Relaxed structures: Pnnm PtGe2(101) on I4/mmm TaNi2(112)

1 cell of PtGe2(101) on 2 of TaNi2(112), with [10-1] along [3-1-1]; the film is strained by +1.6% and −2.5% in the plane and +0.4% along its normal. The learned potential PET-MAD placed the film on the substrate, for up to three pairs of terminations. DFT then relaxed up to 6 Å on each side of the interface, with the rest of the substrate held and the rest of the film rigid, and the same atoms of each slab alone.

The interface (20 Ge, 24 Ni, 10 Pt and 12 Ta atoms), relaxed in r2SCAN+rVV10:
66
Lattice="4.4333 4.4888 0 -4.4333 4.4888 0 0 0 36" pbc="T T F"
Ni -0.01 4.209 6.515
Ni -0.01 8.698 6.515
Ta -2.224 5.506 6.94
Ta 2.209 5.506 6.94
Ni -0.007 2.038 7.643
Ni -0.007 6.527 7.643
Ni -2.222 3.302 8.036
Ni 2.211 3.302 8.036
Ta -0.004 4.335 8.862
Ta -0.004 8.824 8.862
Ni -2.221 5.557 9.376
Ni 2.212 5.557 9.376
Ni -0.003 2.11 10.185
Ni -0.003 6.599 10.185
Ta -2.218 3.286 10.747
Ta 2.216 3.286 10.747
Ni -0.001 4.385 11.431
Ni -0.001 8.874 11.431
Ni -2.217 5.575 11.957
Ni 2.217 5.571 11.965
Ta -0.009 2.159 12.723
Ta 0.008 6.648 12.724
Ni -2.215 3.354 13.217
Ni 2.215 3.362 13.236
Ni -0.017 4.368 14.088
Ni 0.012 8.86 14.076
Ta -2.216 5.61 14.535
Ta 2.209 5.579 14.574
Ni 0.015 2.141 15.421
Ni -0.022 6.625 15.444
Ni -2.223 3.384 15.671
Ni 2.213 3.413 15.746
Ta 0.016 4.402 16.6
Ta -0.034 8.909 16.576
Ni -2.229 5.626 17.001
Ni 2.168 5.643 17.129
Ge -2.239 3.378 18.081
Pt 0.016 2.241 18.351
Pt -0.064 6.777 18.421
Ge 3.293 4.496 19.058
Ge 0.843 4.512 19.195
Ge -2.209 5.758 19.286
Ge -0.325 1.586 20.942
Ge 0.791 7.214 20.889
Pt -2.566 4.948 21.53
Pt 1.861 4.919 21.462
Ge -0.376 3.875 21.887
Ge -1.468 7.152 21.959
Ge -3.875 5.013 23.641
Ge 1.703 6.194 23.624
Pt -1.655 3.933 24.084
Pt 2.775 3.935 24.084
Ge 0.561 2.849 24.525
Ge -0.589 6.165 24.546
Ge -2.891 3.965 26.305
Ge 2.739 5.165 26.297
Pt -0.683 2.927 26.73
Pt -0.686 7.418 26.736
Ge 1.542 1.81 27.132
Ge 0.406 5.159 27.13
Ge -1.095 2.089 29.184
Ge 0.166 7.835 29.188
Pt -3.293 5.591 29.445
Pt 1.121 5.573 29.438
Ge 2.162 3.357 29.46
Ge -1.103 4.52 29.471

The strained slab of Pnnm PtGe2(101) alone (20 Ge and 10 Pt atoms), relaxed in r2SCAN+rVV10:
30
Lattice="4.4333 4.4888 0 -4.4333 4.4888 0 0 0 24" pbc="T T F"
Pt 0.033 2.299 6.642
Ge -2.156 3.396 6.644
Ge 3.418 4.537 6.653
Pt 0.056 6.81 6.654
Ge 1 4.545 6.916
Ge -2.163 5.811 6.924
Ge -0.355 1.545 8.964
Ge 0.806 7.201 8.972
Pt -2.539 4.944 9.361
Pt 1.87 4.917 9.353
Ge -0.338 3.869 9.793
Ge -1.519 7.176 9.799
Ge 1.757 6.204 11.534
Ge -3.822 5.022 11.551
Pt -1.602 3.942 11.995
Pt 2.829 3.945 11.995
Ge 0.614 2.858 12.435
Ge -0.536 6.174 12.456
Ge -2.837 3.974 14.215
Ge 2.793 5.175 14.208
Pt -0.629 2.936 14.64
Pt -0.632 7.428 14.647
Ge 1.595 1.82 15.042
Ge 0.459 5.168 15.04
Ge -1.042 2.099 17.094
Ge 0.219 7.844 17.098
Pt 1.175 5.583 17.348
Ge 2.215 3.367 17.371
Ge -1.049 4.529 17.381
Pt -3.24 5.6 17.355

The interface (20 Ge, 24 Ni, 10 Pt and 12 Ta atoms), relaxed in r2SCAN+rVV10:
66
Lattice="4.4333 4.4888 0 -4.4333 4.4888 0 0 0 36" pbc="T T F"
Ta -0.004 2.094 6.568
Ta -0.004 6.582 6.568
Ni -2.22 3.115 7.103
Ni 2.213 3.115 7.103
Ni -0.003 4.336 7.642
Ni -0.003 8.825 7.642
Ta -2.221 5.449 8.306
Ta 2.212 5.449 8.306
Ni -0.011 2.11 8.978
Ni -0.011 6.599 8.978
Ni -2.227 3.237 9.642
Ni 2.206 3.237 9.642
Ta -0.003 4.371 10.282
Ta -0.003 8.86 10.282
Ni -2.215 5.504 10.882
Ni 2.218 5.504 10.882
Ni 0.003 2.148 11.557
Ni 0.003 6.637 11.557
Ta -2.207 3.277 12.209
Ta 2.225 3.279 12.199
Ni 0.012 4.424 12.826
Ni 0.016 8.916 12.802
Ni -2.208 5.527 13.499
Ni 2.242 5.526 13.523
Ta 0.019 2.216 14.119
Ta 0.023 6.679 14.094
Ni -2.2 3.3 14.829
Ni 2.233 3.303 14.784
Ni 0.012 0.014 15.288
Ni 0.041 4.484 15.368
Ta -2.193 5.586 16.059
Ta 2.269 5.582 16.103
Ni 0.116 6.739 16.583
Ni 0.107 2.299 16.694
Ni 2.364 3.391 17.26
Ni -2.134 3.307 17.444
Ge 0.111 8.79 17.644
Ge -0.251 4.664 17.787
Pt -2.748 5.756 18.804
Pt 1.633 5.651 18.914
Ge -0.602 2.31 19.155
Ge 2.608 3.508 19.513
Ge -2.814 4.404 20.903
Ge 0.445 5.543 21.066
Pt -1.743 2.203 21.407
Pt -1.746 6.626 21.494
Ge 0.481 3.25 21.95
Ge 3.797 4.476 21.929
Ge -1.9 5.364 23.627
Ge 1.389 6.546 23.644
Pt -0.825 3.137 24.088
Pt -0.828 7.623 24.088
Ge 0.242 0.905 24.549
Ge 1.392 4.221 24.529
Ge -2.06 3.105 26.308
Ge -0.863 6.394 26.301
Pt 0.148 4.143 26.733
Pt 0.145 8.629 26.74
Ge 1.236 1.911 27.133
Ge 2.372 5.26 27.135
Ge -3.437 3.724 29.191
Ge -0.265 4.981 29.188
Pt -2.481 5.986 29.441
Pt 1.97 5.968 29.448
Ge -0.272 2.55 29.474
Ge 2.992 3.713 29.464

The interface (20 Ge, 24 Ni, 10 Pt and 12 Ta atoms), relaxed in r2SCAN+rVV10:
66
Lattice="4.4333 4.4888 0 -4.4333 4.4888 0 0 0 38.4" pbc="T T F"
Ni -2.233 3.184 7.661
Ni 2.2 3.184 7.661
Ni -0.008 4.34 8.058
Ni -0.008 8.829 8.058
Ta -2.22 5.456 8.709
Ta 2.213 5.456 8.709
Ni 0 2.174 9.07
Ni 0 6.663 9.07
Ni -2.215 3.153 10.06
Ni 2.218 3.153 10.06
Ta -0.002 4.381 10.503
Ta -0.001 8.87 10.503
Ni -2.221 5.438 11.241
Ni 2.212 5.438 11.241
Ni -0.003 2.163 11.744
Ni -0.003 6.652 11.744
Ta -2.218 3.261 12.504
Ta 2.216 3.261 12.504
Ni 0 4.447 13.016
Ni 0.002 8.932 13.017
Ni -2.219 5.469 13.861
Ni 2.219 5.463 13.851
Ta -0.001 2.202 14.328
Ta -0.004 6.682 14.32
Ni -2.228 3.222 15.191
Ni 2.219 3.221 15.246
Ni 0.006 0.011 15.53
Ni -0.014 4.47 15.541
Ta -2.236 5.496 16.397
Ta 2.233 5.51 16.382
Ni 0.006 6.763 16.789
Ni 0.009 2.316 16.87
Ni -2.205 3.219 17.756
Ni 2.227 3.12 17.899
Ta 0.036 4.601 18.088
Ta -0.077 8.833 18.088
Ge 0.031 2.169 19.278
Pt -2.175 5.345 19.53
Pt 2.238 5.303 19.648
Ge 1.258 7.544 19.981
Ge -1.256 7.53 20.323
Ge 0.027 4.314 20.646
Ge -2.76 4.592 22.107
Ge 2.855 5.81 22.164
Pt -0.581 7.986 22.719
Pt -0.529 3.545 22.828
Ge 1.652 2.415 23.125
Ge 0.556 5.794 23.195
Ge -1.856 3.615 24.904
Ge 3.722 4.797 24.887
Pt 0.364 2.536 25.348
Pt 0.361 7.027 25.348
Ge 1.43 4.767 25.809
Ge -1.853 5.94 25.789
Ge -0.872 2.568 27.568
Ge 0.325 8.257 27.561
Pt 1.336 1.529 27.993
Pt 1.333 6.021 28
Ge 2.425 3.761 28.393
Ge -0.873 4.902 28.395
Ge -3.51 5.181 30.447
Ge 2.185 6.437 30.451
Ge 0.916 3.123 30.734
Pt -1.274 4.193 30.709
Pt 3.141 4.176 30.701
Ge -0.252 6.449 30.724
